Relaxed structures from a DFT study of the aqueous equilibrium [Ga(C3H4N2)(H2O)5]³⁺ + C3H4N2 ⇌ [Ga(C3H4N2)2(H2O)4]³⁺ + H2O; ligand, in any protonation state: pyrazole

They can include metastable forms and fragments. Learned potentials proposed many of the starting structures.

A dissolved species (6 C, 1 Ga, 16 H, 4 N and 4 O atoms, charge +3, singlet), relaxed in B3LYP-D4 in a continuum of water:
31
pbc="F F F"
Ga 0.216 0.153 -0.876
C -3.39 1.315 0.798
C -2.805 0.85 1.974
C -1.533 0.405 1.597
N -1.361 0.589 0.276
N -2.498 1.141 -0.19
H -4.367 1.751 0.596
H -3.243 0.837 2.968
H -0.742 -0.032 2.201
C 2.099 -2.131 2.008
C 2.688 -0.918 2.361
C 2.173 0.016 1.456
N 1.328 -0.594 0.607
N 1.296 -1.894 0.959
H 2.194 -3.132 2.422
H 3.395 -0.739 3.167
H 2.359 1.083 1.368
O 0.996 1.999 -0.66
O -0.837 0.842 -2.486
O 1.74 -0.21 -2.178
O -0.503 -1.718 -1.275
H -0.229 -2.13 -2.114
H 2.352 -0.937 -1.965
H -0.456 1.597 -2.969
H 1.669 2.276 -1.306
H -2.584 1.367 -1.181
H -1.46 -1.874 -1.182
H 0.707 -2.548 0.442
H 0.386 2.748 -0.542
H 1.516 -0.296 -3.122
H -1.107 0.186 -3.153

A dissolved species (6 C, 1 Ga, 16 H, 4 N and 4 O atoms, charge +3, singlet), relaxed in B3LYP-D4 in a continuum of water:
31
pbc="F F F"
Ga -0.362 0.116 -0.844
C 1.898 2.994 1.101
C 1.834 2.092 2.161
C 1.081 1.015 1.678
N 0.714 1.252 0.407
N 1.219 2.456 0.076
H 2.37 3.969 1.006
H 2.272 2.201 3.149
H 0.787 0.094 2.176
C -0.048 -3.243 1.543
C -1.239 -2.774 2.092
C -1.539 -1.61 1.374
N -0.589 -1.393 0.448
N 0.305 -2.394 0.566
H 0.565 -4.112 1.774
H -1.811 -3.216 2.904
H -2.374 -0.922 1.472
O 1.316 -0.771 -1.586
O -0.156 1.572 -2.262
O -2.094 0.98 -0.28
O -1.453 -0.906 -2.226
H 1.055 2.838 -0.856
H 1.122 -2.423 -0.045
H 1.267 -1.143 -2.484
H 2.16 -0.289 -1.523
H 0.362 1.348 -3.056
H -0.973 2.003 -2.568
H -2.851 0.911 -0.889
H -2.065 1.9 0.038
H -1.331 -0.664 -3.161
H -1.44 -1.879 -2.183

A dissolved species with 12 outer waters (6 C, 1 Ga, 40 H, 4 N and 16 O atoms, charge +3, singlet), relaxed in B3LYP-D4 in a continuum of water:
67
pbc="F F F"
Ga 0.496 0.443 0.729
C -3.311 0.842 2.385
C -2.678 0.5 3.578
C -1.33 0.322 3.235
N -1.161 0.543 1.923
N -2.369 0.858 1.428
H -4.349 1.071 2.152
H -3.132 0.395 4.559
H -0.483 0.052 3.861
C 2.615 -1.751 3.551
C 3.146 -0.515 3.914
C 2.516 0.412 3.07
N 1.665 -0.224 2.253
N 1.738 -1.531 2.559
H 2.797 -2.757 3.923
H 3.883 -0.316 4.686
H 2.629 1.491 3.009
O 0.919 2.343 1.231
O -0.656 1.048 -0.793
O 2.09 0.408 -0.504
O 0.055 -1.469 0.32
H 0.536 -1.912 -0.44
H 2.873 -0.154 -0.199
H -0.449 1.947 -1.174
H 1.585 2.764 0.631
H -2.462 1.045 0.429
H -0.915 -1.688 0.215
H 1.17 -2.194 2.031
H 0.126 2.957 1.209
H 1.902 0.16 -1.454
H -0.796 0.424 -1.566
O -0.062 3.5 -1.662
H -0.222 3.767 -2.579
H 0.911 3.54 -1.521
O 1.604 -0.334 -3.011
H 2.111 0.002 -3.764
H 0.647 -0.216 -3.222
O -2.48 -2.137 -0.075
H -2.92 -2.65 0.619
H -3.131 -1.446 -0.369
O -3.475 0.925 -3.393
H -4.043 0.757 -4.162
H -3.385 1.891 -3.351
O 1.183 -2.744 -1.715
H 1.472 -2.008 -2.3
H 0.323 -3.05 -2.083
O -1.092 -0.39 -2.966
H -1.289 -1.351 -2.863
H -1.924 0.041 -3.265
O -4.265 -0.354 -1.033
H -4.009 0.147 -1.84
H -4.665 0.298 -0.439
O 2.529 3.172 -0.773
H 2.732 2.222 -0.89
H 3.376 3.643 -0.765
O -1.058 4.066 0.876
H -1.954 3.726 1.023
H -0.919 4.025 -0.096
O -1.45 -3.074 -2.424
H -1.98 -3.702 -2.936
H -1.928 -2.925 -1.573
O 3.173 -3.589 -0.006
H 2.773 -3.93 0.809
H 2.415 -3.407 -0.608
O 4.13 -1.053 0.234
H 3.824 -1.997 0.225
H 4.4 -0.878 1.149
